Relaxed structures: AgNbO3/SrZr0.75Hf0.25O3 on NdScO3(001)

Each layer is strained to the substrate's lattice, and an alloy is one ordered cell. In a superlattice, the layers' middles were held while the interfaces relaxed.

Bulk SrZr0.75Hf0.25O3, strained in its (001) plane, started from a⁻a⁻c⁺ tilts (SrZr0.75Hf0.25O3), relaxed in r2SCAN:
{"group": "P-1", "cell": {"a": 5.683, "b": 5.683, "c": 8.333, "alpha": 90.01, "beta": 90.01, "gamma": 90.0}, "sites": [["Hf", "1h", 0.5, 0.5, 0.5], ["O", "2i", 0.0634, 0.9846, 0.7499], ["O", "2i", 0.2005, 0.7004, 0.0335], ["O", "2i", 0.2048, 0.703, 0.4666], ["O", "2i", 0.2972, 0.2046, 0.4668], ["O", "2i", 0.2996, 0.2005, 0.0333], ["O", "2i", 0.4374, 0.4853, 0.7487], ["Sr", "2i", 0.0038, 0.4718, 0.2508], ["Sr", "2i", 0.4961, 0.9716, 0.2509], ["Zr", "1a", 0, 0, 0], ["Zr", "1b", 0, 0, 0.5], ["Zr", "1e", 0.5, 0.5, 0]]}

Bulk SrZr0.75Hf0.25O3, strained in its (001) plane, started from a⁻a⁻c⁻ tilts (SrZr0.75Hf0.25O3), relaxed in r2SCAN:
{"group": "P-1", "cell": {"a": 5.683, "b": 5.683, "c": 8.395, "alpha": 90.01, "beta": 90.17, "gamma": 90.0}, "sites": [["Hf", "1h", 0.5, 0.5, 0.5], ["O", "2i", 0.0002, 0.0279, 0.2501], ["O", "2i", 0.1888, 0.6886, 0.0116], ["O", "2i", 0.1924, 0.3095, 0.5117], ["O", "2i", 0.3094, 0.8076, 0.4883], ["O", "2i", 0.3113, 0.1888, 0.9883], ["O", "2i", 0.4998, 0.4726, 0.2512], ["Sr", "2i", 0.0001, 0.4945, 0.2507], ["Sr", "2i", 0.4998, 0.0056, 0.2507], ["Zr", "1a", 0, 0, 0], ["Zr", "1b", 0, 0, 0.5], ["Zr", "1e", 0.5, 0.5, 0]]}

A superlattice of the two layers (11 Ag, 3 Hf, 11 Nb, 72 O, 13 Sr and 10 Zr atoms), relaxed in r2SCAN:
120
Lattice="5.683 0 0 0 5.683 0 0.003 -0.0026 48.4124" pbc="T T T"
Zr 2.856 2.827 0.001
Nb 0.02 5.66 -0.005
O 4.089 1.06 0.124
O 4.549 3.983 0.115
Ag 0 2.746 1.902
Ag 2.838 5.562 1.912
O 0.4 5.665 1.922
O 2.408 2.852 2.013
O 4.423 1.537 3.597
O 4.134 4.381 3.601
Nb 2.873 2.556 3.877
Nb 5.663 5.413 3.887
O 1.63 1.191 4.158
O 1.222 4.059 4.166
O 5.312 0.041 5.811
O 3.21 2.892 5.819
Ag 0.022 2.725 5.851
Ag 2.821 5.561 5.856
O 1.421 1.42 7.5
O 1.421 4.262 7.5
Nb 0 0 7.756
Nb 2.842 2.841 7.756
O 4.262 1.421 8.013
O 4.262 4.263 8.013
O 0.382 0 9.695
Ag 2.867 0 9.695
O 2.459 2.841 9.695
Ag 5.658 2.842 9.695
O 4.262 1.421 11.378
O 4.262 4.263 11.378
Nb 5.683 0 11.635
Nb 2.841 2.841 11.635
O 1.421 1.42 11.891
O 1.421 4.262 11.891
Ag 2.816 0 13.574
O 5.301 0 13.574
Ag 0.025 2.841 13.574
O 3.224 2.842 13.574
O 1.555 1.273 15.225
O 1.283 4.113 15.262
Nb 0.024 0.229 15.504
Nb 2.821 3.064 15.507
O 4.454 1.593 15.759
O 4.072 4.428 15.775
Ag 2.833 0.116 17.397
O 2.487 2.69 17.43
Ag 0.032 2.95 17.424
O 0.352 5.626 17.439
O 4.389 4.075 19.076
O 4.101 1.181 19.226
Nb 5.675 0.151 19.389
Nb 2.881 3.012 19.367
O 1.632 4.394 19.589
O 1.273 1.496 19.69
O 3.205 2.802 21.28
O 5.373 5.438 21.276
Sr 2.831 0.189 21.385
Ag 0.003 2.938 21.489
O 1.164 1.685 23.09
O 1.778 4.605 23.244
Zr 2.838 2.848 23.423
Zr 0.02 5.641 23.414
O 4.01 1.157 23.625
O 4.487 4.045 23.824
O 0.364 0.117 25.485
Sr 5.661 2.662 25.498
O 2.48 2.857 25.498
Sr 2.889 5.522 25.482
O 4.007 1.16 27.313
O 4.519 3.993 27.285
Hf 2.846 2.831 27.575
Zr 0.008 5.676 27.573
O 1.695 4.512 27.835
O 1.173 1.677 27.875
Sr 2.822 0.155 29.647
O 3.199 2.76 29.651
Sr 0.022 2.996 29.654
O 5.329 5.584 29.659
O 1.141 1.702 31.467
O 1.704 4.542 31.469
Zr 5.684 -0.001 31.746
Zr 2.843 2.84 31.746
O 3.982 1.139 32.024
O 4.544 3.979 32.026
O 0.361 0.086 33.83
Sr 5.663 2.68 33.836
O 2.487 2.924 33.84
Sr 2.865 5.52 33.837
O 3.996 1.161 35.636
O 4.521 3.994 35.634
Zr 5.685 -0.001 35.913
Hf 2.843 2.84 35.913
O 1.165 1.687 36.191
O 1.69 4.519 36.189
Sr 2.821 0.16 37.989
O 3.199 2.756 37.986
Sr 0.023 3 37.989
O 5.325 5.594 37.995
O 1.14 1.692 39.809
O 1.708 4.534 39.81
Zr 2.847 2.829 40.082
Zr 5.684 5.67 40.082
O 3.979 1.12 40.358
O 4.553 3.961 40.36
O 0.352 0.058 42.175
Sr 5.67 2.661 42.18
O 2.503 2.9 42.18
Sr 2.865 5.499 42.178
O 3.993 1.116 43.995
O 4.532 3.953 44.002
Hf 2.846 2.802 44.256
Zr 0.009 5.647 44.258
O 1.162 1.655 44.515
O 1.697 4.486 44.519
Sr 2.835 0.098 46.339
O 3.188 2.712 46.324
Sr 0.026 2.949 46.341
O 5.355 5.568 46.37
O 1.247 1.436 48.011
O 1.54 4.356 47.998
